Relaxed crystal structures

Pb5Hg2Pd4Se5 (P4/mmm), relaxed in r2SCAN:
{"group": "P4/mmm", "cell": {"a": 4.403, "c": 20.251}, "sites": [["Hg", "1a", 0, 0, 0], ["Hg", "1c", 0.5, 0.5, 0], ["Pd", "4i", 0, 0.5, 0.0902], ["Se", "2g", 0, 0, 0.1697], ["Pb", "2h", 0.5, 0.5, 0.1902], ["Pb", "2g", 0, 0, 0.3497], ["Se", "2h", 0.5, 0.5, 0.3517], ["Se", "1b", 0, 0, 0.5], ["Pb", "1d", 0.5, 0.5, 0.5]]}

Pd5Hg2Pb (P4/mmm), relaxed in r2SCAN:
{"group": "P4/mmm", "cell": {"a": 4.191, "c": 31.314}, "sites": [["Pd", "2f", 0, 0.5, 0], ["Pb", "2g", 0, 0, 0.0625], ["Pd", "2h", 0.5, 0.5, 0.0627], ["Pd", "4i", 0, 0.5, 0.1254], ["Pb", "2g", 0, 0, 0.1878], ["Pd", "2h", 0.5, 0.5, 0.1877], ["Pd", "4i", 0, 0.5, 0.2501], ["Hg", "2g", 0, 0, 0.3132], ["Hg", "2h", 0.5, 0.5, 0.3118], ["Pd", "4i", 0, 0.5, 0.3751], ["Hg", "2g", 0, 0, 0.4376], ["Hg", "2h", 0.5, 0.5, 0.4375], ["Pd", "2e", 0, 0.5, 0.5]]}

Hg16Pb7Se5 (P4/mmm), relaxed in r2SCAN:
{"group": "P4/mmm", "cell": {"a": 4.371, "c": 40.452}, "sites": [["Se", "1a", 0, 0, 0], ["Pb", "1c", 0.5, 0.5, 0], ["Pb", "2g", 0, 0, 0.0762], ["Se", "2h", 0.5, 0.5, 0.0772], ["Se", "2g", 0, 0, 0.1512], ["Pb", "2h", 0.5, 0.5, 0.1518], ["Pb", "2g", 0, 0, 0.2272], ["Hg", "2h", 0.5, 0.5, 0.2323], ["Hg", "4i", 0, 0.5, 0.2967], ["Hg", "2g", 0, 0, 0.3661], ["Hg", "2h", 0.5, 0.5, 0.3594], ["Hg", "4i", 0, 0.5, 0.4313], ["Hg", "1b", 0, 0, 0.5], ["Hg", "1d", 0.5, 0.5, 0.5]]}

Hg26Pb15Se11 (P4/mmm), relaxed in r2SCAN:
{"group": "P4/mmm", "cell": {"a": 4.385, "c": 74.952}, "sites": [["Pb", "1a", 0, 0, 0], ["Se", "1c", 0.5, 0.5, 0], ["Se", "2g", 0, 0, 0.0412], ["Pb", "2h", 0.5, 0.5, 0.041], ["Pb", "2g", 0, 0, 0.0822], ["Se", "2h", 0.5, 0.5, 0.0826], ["Se", "2g", 0, 0, 0.1234], ["Pb", "2h", 0.5, 0.5, 0.1229], ["Pb", "2g", 0, 0, 0.1644], ["Se", "2h", 0.5, 0.5, 0.1655], ["Se", "2g", 0, 0, 0.2052], ["Pb", "2h", 0.5, 0.5, 0.2051], ["Pb", "2g", 0, 0, 0.2457], ["Hg", "2h", 0.5, 0.5, 0.2491], ["Hg", "4i", 0, 0.5, 0.2836], ["Hg", "2g", 0, 0, 0.3174], ["Hg", "2h", 0.5, 0.5, 0.3187], ["Hg", "4i", 0, 0.5, 0.3523], ["Hg", "2g", 0, 0, 0.3943], ["Pb", "2h", 0.5, 0.5, 0.3848], ["Hg", "4i", 0, 0.5, 0.4271], ["Hg", "2g", 0, 0, 0.4608], ["Hg", "2h", 0.5, 0.5, 0.4655], ["Hg", "2e", 0, 0.5, 0.5]]}

Hg24Pb17Se11 (P4/mmm), relaxed in r2SCAN:
{"group": "P4/mmm", "cell": {"a": 4.383, "c": 75.28}, "sites": [["Pb", "1a", 0, 0, 0], ["Se", "1c", 0.5, 0.5, 0], ["Se", "2g", 0, 0, 0.041], ["Pb", "2h", 0.5, 0.5, 0.0408], ["Pb", "2g", 0, 0, 0.0818], ["Se", "2h", 0.5, 0.5, 0.0822], ["Se", "2g", 0, 0, 0.1229], ["Pb", "2h", 0.5, 0.5, 0.1224], ["Pb", "2g", 0, 0, 0.1636], ["Se", "2h", 0.5, 0.5, 0.1648], ["Se", "2g", 0, 0, 0.2044], ["Pb", "2h", 0.5, 0.5, 0.2042], ["Pb", "2g", 0, 0, 0.2446], ["Hg", "2h", 0.5, 0.5, 0.248], ["Hg", "4i", 0, 0.5, 0.2825], ["Hg", "2g", 0, 0, 0.3174], ["Hg", "2h", 0.5, 0.5, 0.3166], ["Hg", "4i", 0, 0.5, 0.3516], ["Hg", "2g", 0, 0, 0.3928], ["Pb", "2h", 0.5, 0.5, 0.3856], ["Hg", "4i", 0, 0.5, 0.4251], ["Pb", "2g", 0, 0, 0.4579], ["Hg", "2h", 0.5, 0.5, 0.4685], ["Hg", "2e", 0, 0.5, 0.5]]}

Hg24Pb17Se11 (Amm2), relaxed in r2SCAN:
{"group": "Amm2", "cell": {"a": 76.571, "b": 6.23, "c": 6.166}, "sites": [["Hg", "4c", 0.0362, 0, 0], ["Hg", "4c", 0.1132, 0, 0.4846], ["Hg", "4c", 0.1857, 0, 0.05], ["Hg", "4c", 0.1855, 0, 0.5496], ["Hg", "4c", 0.2562, 0, 0.1683], ["Hg", "4d", 0, 0.2492, 0.4918], ["Hg", "8f", 0.075, 0.2497, 0.9957], ["Hg", "8f", 0.1497, 0.2502, 0.0164], ["Hg", "8f", 0.221, 0.2498, 0.6248], ["Pb", "2b", 0.5, 0, 0.6639], ["Pb", "4c", 0.039, 0, 0.4997], ["Pb", "4c", 0.1112, 0, 0.9856], ["Pb", "4c", 0.2589, 0, 0.6677], ["Pb", "4c", 0.299, 0, 0.1675], ["Pb", "4c", 0.3388, 0, 0.6656], ["Pb", "4c", 0.3795, 0, 0.1649], ["Pb", "4c", 0.4194, 0, 0.6643], ["Pb", "4c", 0.4598, 0, 0.164], ["Se", "2b", 0.5, 0, 0.1639], ["Se", "4c", 0.2992, 0, 0.6651], ["Se", "4c", 0.338, 0, 0.1653], ["Se", "4c", 0.3793, 0, 0.6645], ["Se", "4c", 0.4192, 0, 0.1642], ["Se", "4c", 0.4597, 0, 0.6639]]}

Hg3Pb (Cmmm), relaxed in PBEsol:
{"group": "Cmmm", "cell": {"a": 6.026, "b": 6.651, "c": 5.201}, "sites": [["Pb", "2a", 0, 0, 0], ["Hg", "2b", 0.5, 0, 0], ["Hg", "4j", 0, 0.2633, 0.5]]}

Hg24Pb17Se11 (Amm2), relaxed in r2SCAN:
{"group": "Amm2", "cell": {"a": 78.178, "b": 6.175, "c": 6.122}, "sites": [["Hg", "2a", 0, 0, 0], ["Hg", "2a", 0, 0, 0.4996], ["Hg", "8f", 0.0359, 0.2499, -0.0162], ["Hg", "4c", 0.072, 0, 0.0226], ["Hg", "4c", 0.0719, 0, 0.5222], ["Hg", "8f", 0.1081, 0.2502, 0.0016], ["Hg", "4c", 0.1441, 0, 0.0183], ["Hg", "4c", 0.1441, 0, 0.519], ["Hg", "8f", 0.1797, 0.252, 0.488], ["Hg", "4c", 0.2088, 0, 0.2607], ["Pb", "4c", 0.2216, 0, 0.7696], ["Pb", "4c", 0.2487, 0, 0.3095], ["Pb", "4c", 0.2636, 0, 0.8161], ["Se", "4c", 0.3035, 0, 0.9966], ["Pb", "4c", 0.3027, 0, 0.4862], ["Pb", "4c", 0.3411, 0, 0.993], ["Se", "4c", 0.3405, 0, 0.4959], ["Se", "4c", 0.3819, 0, 0.9974], ["Pb", "4c", 0.3817, 0, 0.4952], ["Pb", "4c", 0.4207, 0, 0.9971], ["Se", "4c", 0.4206, 0, 0.4977], ["Se", "4c", 0.4606, 0, 0.9977], ["Pb", "4c", 0.4606, 0, 0.4974], ["Pb", "2b", 0.5, 0, 0.9975], ["Se", "2b", 0.5, 0, 0.4977]]}

Hg24Pb17Se11 (Cm), relaxed in r2SCAN:
{"group": "Cm", "cell": {"a": 6.106, "b": 6.168, "c": 78.9, "beta": 88.67}, "sites": [["Se", "2a", 0, 0, 0], ["Pb", "2a", 0.5019, 0, -0.0007], ["Pb", "2a", -0.0107, 0, 0.0372], ["Se", "2a", 0.489, 0, 0.0379], ["Se", "2a", -0.0229, 0, 0.0781], ["Pb", "2a", 0.4774, 0, 0.0772], ["Pb", "2a", -0.0343, 0, 0.1162], ["Se", "2a", 0.4655, 0, 0.1169], ["Se", "2a", -0.0463, 0, 0.1564], ["Pb", "2a", 0.454, 0, 0.1555], ["Pb", "2a", -0.0577, 0, 0.1948], ["Se", "2a", 0.4421, 0, 0.1956], ["Se", "2a", -0.0696, 0, 0.2347], ["Pb", "2a", 0.4306, 0, 0.2339], ["Pb", "2a", -0.0812, 0, 0.2735], ["Se", "2a", 0.4186, 0, 0.2744], ["Se", "2a", -0.0929, 0, 0.3129], ["Pb", "2a", 0.407, 0, 0.3124], ["Pb", "2a", -0.105, 0, 0.352], ["Se", "2a", 0.3946, 0, 0.3541], ["Se", "2a", -0.1162, 0, 0.3902], ["Pb", "2a", 0.3826, 0, 0.3916], ["Pb", "2a", 0.8671, 0, 0.4284], ["Pb", "2a", 0.362, 0, 0.4449], ["Pb", "2a", 0.8565, 0, 0.4714], ["Pb", "2a", 0.3512, 0, 0.4894], ["Pb", "2a", 0.8464, 0, 0.5141], ["Pb", "2a", 0.3421, 0, 0.5312], ["Hg", "4b", 0.4658, 0.2577, 0.5653], ["Hg", "2a", 0.0122, 0, 0.6014], ["Hg", "2a", 0.5131, 0, 0.6006], ["Hg", "4b", 0.5104, 0.2485, 0.6368], ["Hg", "2a", -0.0074, 0, 0.6723], ["Hg", "2a", 0.493, 0, 0.6727], ["Hg", "4b", 0.48, 0.2502, 0.7082], ["Hg", "2a", -0.022, 0, 0.7439], ["Hg", "2a", 0.478, 0, 0.7438], ["Hg", "4b", 0.4619, 0.2501, 0.7796], ["Hg", "2a", -0.0249, 0, 0.8152], ["Hg", "2a", 0.4749, 0, 0.8152], ["Hg", "4b", 0.4916, 0.2508, 0.8509], ["Hg", "2a", -0.0233, 0, 0.8868], ["Hg", "2a", 0.4768, 0, 0.8863], ["Hg", "4b", 0.4455, 0.2483, 0.9225], ["Hg", "2a", -0.0062, 0, 0.958], ["Hg", "2a", 0.4917, 0, 0.9591]]}
